Relaxed structures from a DFT study of these cases:
- a regular C-C bond near the interface of SiO2 on the polar faces of 4H-SiC (model 4)
- a regular C-C bond with added H near the interface of SiO2 on the polar faces of 4H-SiC (model 4)

They can include metastable forms and reference structures, such as a clean host or a free molecule. Learned potentials proposed many of the starting structures, and made any amorphous part.

A periodic cell (C92H9O62Si118, charge -1), relaxed in r2SCAN:
281
Lattice="11.0972 0 0 -0.4268 11.089 0 -0.2095 -0.4619 25.8273" pbc="T T T"
C 8.883 4.113 0.64
C 10.21 9.208 0.551
C 1.643 0.386 0.705
C 9.736 1.116 0.714
C 6.71 1.909 0.681
C 0.76 3.322 0.706
C 7.174 9.956 0.682
C 4.178 10.658 0.735
C 3.767 2.567 0.824
C 5.92 4.708 0.807
C 2.945 5.525 0.774
C -0.045 6.271 0.756
C 8.044 7.024 0.785
C 5.069 7.728 0.82
C 2.181 8.553 0.759
Si 6.313 0.144 1.255
Si 0.349 1.601 1.343
Si 8.448 2.364 1.296
Si 10.592 4.561 1.341
Si 1.679 6.779 1.303
Si 9.768 7.512 1.307
Si 0.803 9.739 1.309
Si 8.918 10.452 1.258
Si 3.347 0.834 1.374
Si 2.478 3.809 1.355
Si 7.626 5.296 1.372
Si 4.643 5.998 1.361
Si 6.769 8.23 1.381
Si 5.444 3.048 1.514
Si 3.84 8.963 1.511
C 6.349 0.122 3.191
C 0.363 1.592 3.23
C 8.469 2.342 3.207
C 10.602 4.55 3.232
C 1.663 6.782 3.215
C 9.765 7.516 3.212
C 0.795 9.718 3.209
C 8.912 10.455 3.178
C 3.354 0.839 3.26
C 5.476 3.052 3.345
C 2.49 3.805 3.252
C 7.625 5.286 3.259
C 4.656 6.009 3.26
C 6.776 8.249 3.261
C 3.81 8.979 3.341
Si 9.749 1.098 3.842
Si -0.052 6.283 3.848
Si 10.184 9.231 3.848
Si 7.203 9.98 3.846
Si 1.642 0.356 3.867
Si 6.779 1.826 3.888
Si 3.759 2.566 3.913
Si 0.783 3.317 3.872
Si 8.904 4.054 3.876
Si 5.925 4.79 3.913
Si 2.932 5.534 3.867
Si 8.062 7.017 3.873
Si 5.085 7.735 3.913
Si 2.076 8.491 3.882
Si 4.229 10.72 3.895
C 9.75 1.098 5.738
C 2.931 5.534 5.75
C -0.057 6.275 5.738
C 10.183 9.235 5.735
C 7.202 9.98 5.74
C 1.645 0.359 5.75
C 6.779 1.83 5.772
C 3.775 2.57 5.781
C 0.787 3.313 5.753
C 8.906 4.047 5.76
C 5.926 4.79 5.782
C 8.056 7.012 5.755
C 5.075 7.745 5.779
C 2.072 8.494 5.758
C 4.224 10.718 5.771
Si 8.054 0.604 6.409
Si 5.07 1.346 6.421
Si 2.068 2.088 6.403
Si 10.184 2.817 6.404
Si 7.206 3.555 6.416
Si 4.21 4.298 6.4
Si 1.221 5.039 6.381
Si 9.335 5.776 6.387
Si 6.348 6.515 6.409
Si 3.358 7.258 6.394
Si 0.364 8.002 6.386
Si 8.476 8.743 6.381
Si 5.502 9.479 6.403
Si 2.508 10.222 6.392
Si 10.604 10.959 6.382
C -0.067 -0.124 8.266
C 8.05 0.608 8.305
C 5.072 1.342 8.309
C 2.073 2.096 8.284
C 10.189 2.816 8.306
C 7.209 3.557 8.309
C 4.216 4.291 8.277
C 1.224 5.039 8.263
C 9.329 5.774 8.274
C 6.336 6.514 8.286
C 3.359 7.258 8.274
C 0.362 8.002 8.274
C 8.469 8.742 8.268
C 5.502 9.477 8.29
C 2.51 10.224 8.273
Si 1.647 0.371 8.895
Si 9.753 1.089 8.948
Si 3.785 2.57 8.932
Si 0.801 3.327 8.936
Si 8.919 4.053 8.941
Si 5.916 4.785 8.921
Si 2.938 5.522 8.892
Si -0.057 6.264 8.889
Si 8.04 7.011 8.89
Si 5.062 7.757 8.92
Si 2.082 8.498 8.895
Si 10.174 9.245 8.893
Si 7.204 9.973 8.94
Si 4.22 10.7 8.939
Si 6.772 1.839 8.96
C 1.641 0.377 10.742
C 9.745 1.089 10.85
C 3.784 2.548 10.806
C 0.806 3.337 10.834
C 8.926 4.058 10.841
C 5.912 4.78 10.796
C 2.944 5.512 10.753
C -0.054 6.262 10.757
C 8.033 7.01 10.752
C 5.059 7.758 10.804
C 2.08 8.495 10.764
C 10.171 9.245 10.761
C 7.206 9.978 10.838
C 4.227 10.685 10.814
C 6.771 1.846 10.858
Si 1.665 6.753 11.348
Si 9.756 7.506 11.327
Si 0.376 1.594 11.421
Si 7.618 5.287 11.413
Si 4.634 6.028 11.4
Si 6.771 8.251 11.431
Si 0.794 9.745 11.359
Si 6.336 0.114 11.487
Si 3.349 0.802 11.479
Si 8.479 2.34 11.501
Si 5.452 3.061 11.484
Si 2.547 3.784 11.456
Si 10.635 4.572 11.505
Si 3.761 8.97 11.49
Si 8.909 10.44 11.521
C 9.739 7.484 13.14
C 3.283 0.556 13.238
C 1.673 6.73 13.181
C 0.744 9.722 13.188
C 0.365 1.595 13.274
C 7.619 5.301 13.291
C 4.63 6.028 13.27
C 6.783 8.246 13.324
C 6.318 0.114 13.386
C 8.455 2.355 13.421
C 5.38 3.129 13.398
C 2.648 3.808 13.358
C 10.669 4.586 13.51
C 3.751 8.876 13.453
C 8.906 10.411 13.551
Si 1.64 0.307 13.841
Si 8.108 7.022 13.818
Si 5.901 4.837 13.891
Si 2.922 5.565 13.868
Si -0.003 6.466 13.934
Si 5.099 7.688 13.935
Si 1.872 8.429 13.921
Si 4.14 10.649 13.94
Si 9.782 1.11 14.002
Si 6.702 1.867 14.011
Si 0.91 3.271 13.97
Si 8.882 4.109 14.026
Si 10.307 9.063 13.95
C 3.918 3.129 14.08
Si 7.122 9.95 14.064
H 3.657 2.091 14.248
H 4.021 3.589 15.062
C 0.356 7.989 15.165
O 8.425 6.99 15.438
O 1.452 0.364 15.503
O 5.764 4.965 15.53
O 2.826 5.585 15.513
O 10.047 1.233 15.639
O 6.915 1.915 15.644
O 0.938 2.985 15.613
O 5.382 7.532 15.565
O 4.213 10.582 15.599
O 8.622 4.359 15.655
O 6.765 9.877 15.704
Si 0.483 1.503 16.151
H 0.366 8.038 16.246
Si 8.473 5.759 16.492
Si 5.658 6.247 16.528
Si 5.418 10.188 16.598
Si 2.922 5.565 17.117
Si 6.685 1.835 17.229
O 7.085 6.059 17.341
O 9.815 5.758 17.389
O 4.353 6.279 17.503
O 6.166 0.358 17.563
O 5.511 2.887 17.575
O 1.476 6.169 17.57
O 0.584 1.437 17.748
O 4.871 9.177 17.778
O 3.186 4.15 17.872
O 7.975 1.988 18.219
Si -0.008 6.238 18.234
Si 4.448 3.461 18.635
O -0.369 7.78 18.602
Si 0.233 0.89 19.214
O 10.479 10.398 19.163
Si 4.573 9.646 19.309
O 3.916 -0.244 19.446
O 3.724 2.317 19.475
O 0.066 5.259 19.548
Si -0.028 8.972 19.635
O 5.371 4.332 19.675
O 10.11 1.805 19.785
Si 8.488 1.971 19.767
O 1.575 9.024 19.772
O 5.941 10.05 20.016
O 1.571 0.958 20.128
Si 3.191 0.993 20.179
O 4.028 8.406 20.216
O 2.273 6.488 20.252
O 7.907 3.384 20.367
Si 2.53 8.046 20.637
O 7.981 0.769 20.752
Si 6.428 3.897 20.836
Si 1.1 5.472 20.754
O 8.229 9.26 20.934
O 10.573 8.516 21.113
Si 7.063 10.357 21.09
O 1.821 4.168 21.4
O 5.798 2.604 21.575
O 3.638 1.098 21.749
O 8.585 6.747 21.729
Si 9.146 8.264 21.802
O 6.542 5.142 21.863
O 0.4 6.188 22.029
O 2.142 8.229 22.219
Si 4.571 2.171 22.509
O 6.555 10.08 22.61
Si 7.489 6.102 22.742
Si 2.448 4.38 22.9
O 3.793 3.523 22.954
Si 1.388 7.034 23.034
O 2.611 5.96 23.308
O 6.634 7.376 23.365
O 9.173 8.57 23.41
Si 6.247 8.945 23.731
O 5.205 1.544 23.872
O 8.233 5.168 23.884
O 4.639 9.029 23.944
O 7.654 2.543 24.043
O 2.967 -0.349 24.137
O 0.997 1.431 24.105
O 10.12 3.251 24.088
O 1.47 3.927 24.078
O -0.025 10.061 24.072
O 0.319 7.469 24.173
Si 10.365 8.683 24.516
Si 8.651 3.726 24.576
Si 1.471 0.002 24.678
Si 0.473 2.844 24.689
Si 6.27 2.271 24.856
Si 3.465 9.621 24.872
O 7.038 9.456 25.053
O 5.743 3.832 25.213
O 2.45 8.324 25.194
H 9.532 0.664 25.441
H 2.773 5.073 25.511
H -0.258 5.791 25.489
H 7.795 6.562 25.522
H 3.622 2.118 25.558
H 4.802 7.271 25.555

A periodic cell (C92H9O62Si118, charge -1), relaxed in r2SCAN:
281
Lattice="11.0972 0 0 -0.4268 11.089 0 -0.2095 -0.4619 25.8273" pbc="T T T"
C 10.213 9.215 0.547
C 8.887 4.12 0.64
C 1.646 0.393 0.701
C 9.738 1.123 0.711
C 6.713 1.918 0.68
C 0.763 3.33 0.701
C 7.177 9.962 0.685
C 4.18 10.667 0.732
C 3.768 2.576 0.818
C 5.922 4.717 0.8
C 2.945 5.536 0.768
C -0.045 6.279 0.753
C 8.045 7.034 0.782
C 5.07 7.739 0.817
C 2.182 8.562 0.757
Si 6.315 0.153 1.253
Si 0.351 1.609 1.339
Si 8.451 2.372 1.296
Si 10.595 4.57 1.337
Si 1.678 6.79 1.3
Si 9.769 7.521 1.304
Si 0.804 9.748 1.307
Si 8.92 10.46 1.257
Si 3.349 0.844 1.37
Si 2.479 3.819 1.35
Si 7.628 5.306 1.366
Si 4.643 6.009 1.355
Si 6.769 8.238 1.382
Si 5.444 3.059 1.509
Si 3.84 8.974 1.508
C 6.347 0.133 3.187
C 0.363 1.603 3.225
C 8.469 2.353 3.204
C 2.489 3.818 3.246
C 10.602 4.562 3.227
C 1.66 6.796 3.211
C 9.764 7.53 3.208
C 0.793 9.731 3.208
C 8.911 10.466 3.176
C 3.352 0.851 3.256
C 5.475 3.065 3.338
C 7.624 5.299 3.252
C 4.653 6.023 3.253
C 6.773 8.26 3.259
C 3.806 8.993 3.337
Si 9.749 1.109 3.838
Si -0.055 6.297 3.845
Si 10.182 9.245 3.848
Si 7.199 9.99 3.844
Si 1.64 0.368 3.865
Si 6.777 1.838 3.881
Si 3.757 2.579 3.906
Si 0.782 3.33 3.867
Si 8.903 4.067 3.868
Si 5.923 4.804 3.904
Si 2.929 5.548 3.86
Si 8.062 7.03 3.866
Si 5.08 7.75 3.908
Si 2.073 8.504 3.881
Si 4.226 10.733 3.892
C 1.641 0.373 5.749
C 9.749 1.111 5.732
C 0.782 3.328 5.747
C 8.903 4.063 5.75
C 2.924 5.551 5.741
C -0.062 6.291 5.734
C 8.056 7.03 5.745
C 10.179 9.252 5.736
C 7.194 9.992 5.737
C 6.775 1.844 5.763
C 3.77 2.585 5.773
C 5.921 4.81 5.771
C 5.065 7.766 5.772
C 2.066 8.51 5.759
C 4.217 10.733 5.769
Si 11.029 -0.113 6.384
Si 8.052 0.616 6.399
Si 5.065 1.361 6.414
Si 2.061 2.103 6.397
Si 10.177 2.831 6.395
Si 7.202 3.571 6.401
Si 4.204 4.316 6.385
Si 1.215 5.054 6.375
Si 9.328 5.791 6.382
Si 6.345 6.542 6.391
Si 3.352 7.273 6.391
Si 0.358 8.017 6.385
Si 8.471 8.76 6.38
Si 5.493 9.498 6.404
Si 2.502 10.238 6.394
C -0.067 -0.104 8.275
C 8.047 0.619 8.285
C 5.064 1.359 8.3
C 2.066 2.114 8.276
C 10.175 2.831 8.295
C 7.201 3.576 8.284
C 4.207 4.315 8.255
C 1.213 5.053 8.257
C 9.319 5.79 8.27
C 6.332 6.555 8.252
C 3.347 7.272 8.274
C 0.353 8.018 8.275
C 8.465 8.763 8.27
C 5.487 9.502 8.301
C 2.501 10.24 8.283
Si 1.648 0.395 8.902
Si 9.739 1.107 8.941
Si 6.769 1.857 8.942
Si 3.787 2.598 8.916
Si 0.784 3.34 8.923
Si 8.902 4.067 8.933
Si 5.913 4.824 8.872
Si 2.927 5.532 8.886
Si -0.068 6.278 8.886
Si 8.03 7.03 8.885
Si 5.052 7.774 8.916
Si 2.071 8.508 8.897
Si 10.169 9.264 8.895
Si 7.196 9.996 8.938
Si 4.205 10.729 8.947
C 5.917 4.863 10.696
C 1.653 0.406 10.771
C 9.728 1.104 10.848
C 6.775 1.856 10.809
C 3.794 2.596 10.774
C 0.779 3.348 10.819
C 8.901 4.07 10.832
C 2.927 5.514 10.752
C -0.067 6.275 10.757
C 8.024 7.032 10.751
C 5.036 7.78 10.809
C 2.064 8.501 10.771
C 10.169 9.268 10.77
C 7.188 9.997 10.841
C 4.198 10.724 10.853
Si 9.743 7.521 11.324
Si 0.345 1.614 11.418
Si 2.525 3.778 11.435
Si 7.584 5.299 11.404
Si 4.628 6.027 11.389
Si 1.654 6.747 11.357
Si 6.754 8.263 11.427
Si 0.793 9.765 11.358
Si 6.336 0.158 11.491
Si 3.365 0.914 11.452
Si 8.443 2.354 11.503
Si 5.514 3.171 11.463
Si 10.601 4.585 11.493
Si 3.744 8.99 11.479
Si 8.893 10.458 11.515
C 9.718 7.499 13.14
C 1.674 6.682 13.202
C 0.807 9.784 13.202
C 0.307 1.607 13.278
C 2.584 3.65 13.344
C 7.529 5.252 13.284
C 4.588 5.988 13.266
C 6.748 8.239 13.319
C 6.314 0.131 13.398
C 3.347 0.998 13.376
C 8.4 2.364 13.435
C 3.708 8.964 13.449
C 10.606 4.606 13.503
C 8.889 10.413 13.543
Si 8.057 6.992 13.808
Si 1.618 0.395 13.868
Si 5.756 4.653 13.915
Si 2.922 5.442 13.872
Si -0.029 6.469 13.931
Si 5.058 7.691 13.93
Si 1.875 8.414 13.926
Si 10.31 9.092 13.938
Si 9.728 1.112 14.013
C 3.586 2.492 13.986
Si 0.807 3.291 13.962
Si 8.813 4.12 14.035
Si 4.158 10.74 13.986
Si 7.109 9.935 14.062
Si 6.685 1.835 14.16
C 5.105 2.907 14.393
H 3.181 2.401 14.996
C 0.351 8.003 15.152
O 8.404 7.004 15.42
O 1.467 0.444 15.524
H 5.036 2.932 15.485
O 5.812 5.122 15.534
O 2.858 5.439 15.511
O 10.028 1.193 15.646
O 0.833 3.027 15.614
O 5.285 7.63 15.572
O 4.235 10.644 15.637
O 7.203 1.74 15.742
O 8.583 4.387 15.672
O 6.766 9.859 15.702
Si 0.435 1.539 16.173
H 0.35 8.063 16.233
Si 8.431 5.795 16.503
Si 5.64 6.353 16.539
Si 5.442 10.172 16.621
Si 2.955 5.504 17.111
Si 6.839 1.748 17.299
O 9.789 5.787 17.392
O 7.069 6.181 17.372
O 1.481 6.059 17.547
O 4.317 6.327 17.501
O 6.214 0.308 17.622
O 5.697 2.856 17.604
O 0.538 1.476 17.767
O 3.318 4.094 17.839
O 4.895 9.147 17.789
Si 0.001 6.216 18.215
O 8.102 1.882 18.312
Si 4.578 3.426 18.617
O -0.288 7.782 18.563
Si 0.275 0.891 19.24
O -0.567 10.397 19.166
Si 4.612 9.619 19.324
O 3.951 -0.279 19.441
O 3.848 2.277 19.448
O 0.057 5.265 19.552
Si 0.016 8.961 19.622
O 5.455 4.323 19.67
O 1.615 9.03 19.79
O 10.188 1.784 19.909
Si 8.567 1.94 19.867
O 5.974 10.049 20.03
O 1.646 0.972 20.093
Si 3.261 0.981 20.161
O 2.275 6.487 20.244
O 4.064 8.384 20.237
O 7.971 3.366 20.415
Si 2.558 8.037 20.646
O 8.029 0.751 20.842
Si 1.101 5.472 20.751
Si 6.483 3.883 20.854
O 8.251 9.24 20.935
O -0.506 8.481 21.084
Si 7.091 10.336 21.116
O 1.828 4.166 21.388
O 5.838 2.592 21.58
O 3.683 1.086 21.736
O 8.598 6.731 21.731
Si 9.171 8.243 21.794
O 6.565 5.127 21.882
O 0.412 6.181 22.037
O 2.162 8.216 22.226
Si 4.6 2.166 22.502
O 6.568 10.055 22.624
Si 7.507 6.097 22.754
O 3.813 3.519 22.924
Si 2.463 4.37 22.886
Si 1.403 7.023 23.039
O 2.627 5.948 23.305
O 6.644 7.364 23.377
O 9.197 8.557 23.399
Si 6.252 8.928 23.744
O 5.217 1.545 23.875
O 8.254 5.175 23.898
O 4.644 9.023 23.949
O 7.663 2.55 24.044
O 2.975 -0.342 24.133
O 0.988 1.425 24.1
O 10.132 3.26 24.085
O 1.495 3.908 24.068
O -0.008 10.051 24.064
O 0.335 7.46 24.178
Si 10.38 8.677 24.514
Si 8.663 3.729 24.581
Si 1.476 0.002 24.675
Si 0.481 2.844 24.684
Si 6.279 2.279 24.857
Si 3.469 9.627 24.87
O 7.047 9.447 25.059
O 5.746 3.84 25.207
O 2.451 8.333 25.192
H 9.533 0.671 25.438
H 2.77 5.084 25.505
H -0.259 5.799 25.486
H 7.795 6.577 25.52
H 3.623 2.127 25.552
H 4.803 7.282 25.552

A periodic cell (C92H9O62Si118, net moment 1 μB), relaxed in r2SCAN:
281
Lattice="11.0972 0 0 -0.4268 11.089 0 -0.2095 -0.4619 25.8273" pbc="T T T"
C 8.884 4.115 0.643
C 10.211 9.211 0.554
C 1.644 0.389 0.708
C 9.737 1.118 0.717
C 6.711 1.912 0.685
C 0.761 3.325 0.709
C 7.175 9.959 0.685
C 4.179 10.661 0.738
C 3.768 2.569 0.827
C 5.921 4.71 0.809
C 2.946 5.528 0.776
C -0.044 6.274 0.759
C 8.045 7.026 0.788
C 5.07 7.731 0.823
C 2.181 8.555 0.761
Si 6.314 0.147 1.255
Si 0.35 1.603 1.343
Si 8.45 2.367 1.296
Si 10.593 4.564 1.34
Si 1.679 6.782 1.303
Si 9.769 7.515 1.307
Si 0.803 9.742 1.308
Si 8.919 10.455 1.258
Si 3.348 0.836 1.374
Si 2.478 3.812 1.354
Si 7.627 5.299 1.371
Si 4.644 6.001 1.361
Si 6.77 8.233 1.381
Si 5.444 3.051 1.515
Si 3.841 8.966 1.511
C 6.35 0.124 3.194
C 0.364 1.595 3.233
C 8.471 2.345 3.211
C 10.604 4.552 3.235
C 1.664 6.785 3.218
C 9.766 7.519 3.215
C 0.796 9.721 3.212
C 8.913 10.458 3.182
C 3.355 0.842 3.264
C 5.477 3.055 3.349
C 2.491 3.808 3.255
C 7.626 5.289 3.262
C 4.657 6.012 3.263
C 6.777 8.252 3.264
C 3.811 8.982 3.345
Si 9.75 1.101 3.84
Si -0.052 6.286 3.846
Si 10.185 9.234 3.846
Si 7.204 9.983 3.845
Si 1.642 0.358 3.865
Si 6.78 1.828 3.885
Si 3.76 2.568 3.911
Si 0.784 3.32 3.869
Si 8.905 4.057 3.873
Si 5.926 4.793 3.911
Si 2.934 5.536 3.864
Si 8.063 7.02 3.87
Si 5.087 7.738 3.911
Si 2.077 8.493 3.88
Si 4.23 10.723 3.893
C 9.752 1.101 5.742
C -0.056 6.278 5.74
C 10.184 9.238 5.739
C 7.202 9.983 5.744
C 1.646 0.361 5.754
C 6.78 1.833 5.776
C 3.776 2.572 5.785
C 0.788 3.316 5.756
C 8.907 4.051 5.763
C 5.926 4.793 5.786
C 2.933 5.536 5.753
C 8.057 7.015 5.758
C 5.076 7.749 5.782
C 2.073 8.497 5.761
C 4.225 10.721 5.774
Si 8.055 0.607 6.406
Si 5.071 1.348 6.417
Si 2.068 2.09 6.399
Si 10.185 2.82 6.4
Si 7.207 3.558 6.412
Si 4.212 4.299 6.397
Si 1.222 5.042 6.377
Si 9.335 5.779 6.384
Si 6.35 6.518 6.405
Si 3.36 7.261 6.388
Si 0.364 8.004 6.382
Si 8.476 8.746 6.379
Si 5.503 9.483 6.4
Si 2.508 10.224 6.388
Si 10.605 10.963 6.379
C -0.065 -0.121 8.272
C 8.052 0.611 8.308
C 5.073 1.343 8.315
C 2.074 2.097 8.289
C 10.189 2.82 8.309
C 7.21 3.56 8.311
C 4.217 4.291 8.282
C 1.225 5.042 8.265
C 9.33 5.777 8.277
C 6.338 6.518 8.287
C 3.361 7.261 8.274
C 0.362 8.005 8.276
C 8.47 8.746 8.272
C 5.503 9.482 8.296
C 2.51 10.225 8.277
Si 1.649 0.371 8.889
Si 9.754 1.094 8.943
Si 3.785 2.57 8.924
Si 0.799 3.332 8.928
Si 8.919 4.057 8.938
Si 5.919 4.79 8.913
Si 2.938 5.527 8.883
Si -0.057 6.266 8.886
Si 8.042 7.014 8.888
Si 5.064 7.759 8.912
Si 2.082 8.496 8.887
Si 10.174 9.247 8.888
Si 7.206 9.978 8.937
Si 4.217 10.7 8.932
Si 6.776 1.842 8.953
C 2.946 5.517 10.749
C 1.647 0.374 10.752
C 3.786 2.549 10.817
C 0.806 3.341 10.835
C 8.926 4.064 10.845
C 5.914 4.788 10.793
C -0.053 6.265 10.76
C 8.035 7.016 10.756
C 5.064 7.762 10.803
C 2.079 8.491 10.762
C 10.17 9.249 10.764
C 7.205 9.986 10.842
C 4.217 10.684 10.829
C 9.748 1.094 10.853
C 6.773 1.849 10.859
Si 1.665 6.751 11.348
Si 9.757 7.508 11.328
Si 0.791 9.736 11.348
Si 3.349 0.813 11.436
Si 0.374 1.601 11.421
Si 2.542 3.8 11.435
Si 7.62 5.294 11.415
Si 4.636 6.033 11.394
Si 6.776 8.257 11.431
Si 6.341 0.118 11.49
Si 8.482 2.347 11.501
Si 5.466 3.075 11.464
Si 10.633 4.578 11.505
Si 3.763 8.956 11.473
Si 8.911 10.447 11.519
C 9.748 7.495 13.144
C 1.68 6.728 13.186
C 0.776 9.736 13.184
C 3.302 0.646 13.307
C 0.37 1.605 13.28
C 2.664 3.799 13.342
C 7.615 5.309 13.297
C 4.629 6.045 13.265
C 6.787 8.258 13.326
C 6.319 0.125 13.395
C 8.453 2.366 13.424
C 5.363 3.135 13.385
C 3.742 8.897 13.444
C 10.673 4.593 13.517
C 8.916 10.422 13.556
H 3.556 1.649 13.722
Si 8.112 7.032 13.826
Si 1.594 0.305 13.87
Si 5.889 4.854 13.903
Si 2.936 5.567 13.882
Si 0.002 6.472 13.941
Si 5.105 7.701 13.933
Si 1.879 8.423 13.929
Si 9.778 1.124 14.011
Si 6.71 1.877 14.027
C 3.936 3.197 13.972
Si 0.907 3.283 13.982
Si 8.88 4.12 14.035
Si 10.319 9.075 13.95
Si 4.179 10.624 13.974
Si 7.134 9.954 14.075
H 3.888 3.077 15.052
C 0.367 8.003 15.166
O 8.431 6.999 15.442
O 1.442 0.373 15.52
O 5.722 4.955 15.534
O 2.827 5.542 15.516
O 10.047 1.256 15.644
O 0.955 2.99 15.618
O 5.373 7.531 15.559
O 4.226 10.584 15.618
O 6.909 1.931 15.652
O 8.612 4.368 15.658
O 6.77 9.877 15.708
Si 0.476 1.521 16.178
H 0.371 8.053 16.247
Si 8.467 5.767 16.502
Si 5.637 6.245 16.531
Si 5.438 10.188 16.625
Si 2.91 5.551 17.127
Si 6.69 1.849 17.247
O 7.068 6.06 17.33
O 9.805 5.761 17.397
O 4.331 6.289 17.498
O 6.187 0.364 17.569
O 5.5 2.884 17.576
O 1.459 6.153 17.552
O 0.584 1.45 17.765
O 4.884 9.175 17.789
O 3.185 4.143 17.883
O 7.983 2.01 18.225
Si -0.015 6.238 18.244
O -0.363 7.787 18.591
Si 4.447 3.457 18.652
Si 0.233 0.891 19.234
O 10.48 10.401 19.16
Si 4.574 9.64 19.326
O 3.917 -0.248 19.442
O 3.723 2.309 19.482
O 0.059 5.259 19.553
Si -0.026 8.973 19.636
O 5.375 4.332 19.678
O 10.112 1.81 19.796
Si 8.49 1.98 19.781
O 1.576 9.027 19.773
O 5.941 10.051 20.025
O 1.575 0.953 20.139
Si 3.195 0.984 20.19
O 2.261 6.489 20.244
O 4.026 8.397 20.218
O 7.909 3.391 20.378
Si 2.525 8.044 20.641
O 7.979 0.772 20.75
Si 6.427 3.899 20.849
Si 1.095 5.471 20.761
O 8.234 9.266 20.935
O 10.571 8.508 21.107
Si 7.066 10.36 21.098
O 1.82 4.168 21.401
O 5.798 2.601 21.576
O 8.578 6.748 21.727
O 3.647 1.086 21.755
Si 9.145 8.263 21.803
O 6.536 5.144 21.873
O 0.398 6.188 22.036
O 2.139 8.227 22.22
Si 4.573 2.165 22.515
O 6.558 10.085 22.616
Si 7.488 6.105 22.748
Si 2.449 4.379 22.901
O 3.791 3.516 22.953
Si 1.388 7.032 23.04
O 2.614 5.959 23.307
O 6.635 7.38 23.372
O 9.177 8.568 23.409
Si 6.249 8.948 23.736
O 5.207 1.542 23.878
O 8.235 5.172 23.887
O 4.641 9.032 23.947
O 7.654 2.546 24.045
O 2.968 -0.346 24.14
O 0.998 1.433 24.107
O 10.121 3.253 24.091
O 1.471 3.93 24.081
O -0.024 10.062 24.074
O 0.323 7.469 24.18
Si 10.368 8.683 24.516
Si 8.652 3.729 24.577
Si 1.472 0.004 24.679
Si 0.474 2.847 24.69
Si 6.272 2.273 24.858
Si 3.466 9.624 24.873
O 7.041 9.46 25.057
O 5.742 3.834 25.217
O 2.453 8.326 25.198
H 9.533 0.667 25.444
H 2.773 5.076 25.513
H -0.257 5.795 25.492
H 7.796 6.565 25.525
H 3.624 2.12 25.561
H 4.803 7.275 25.558
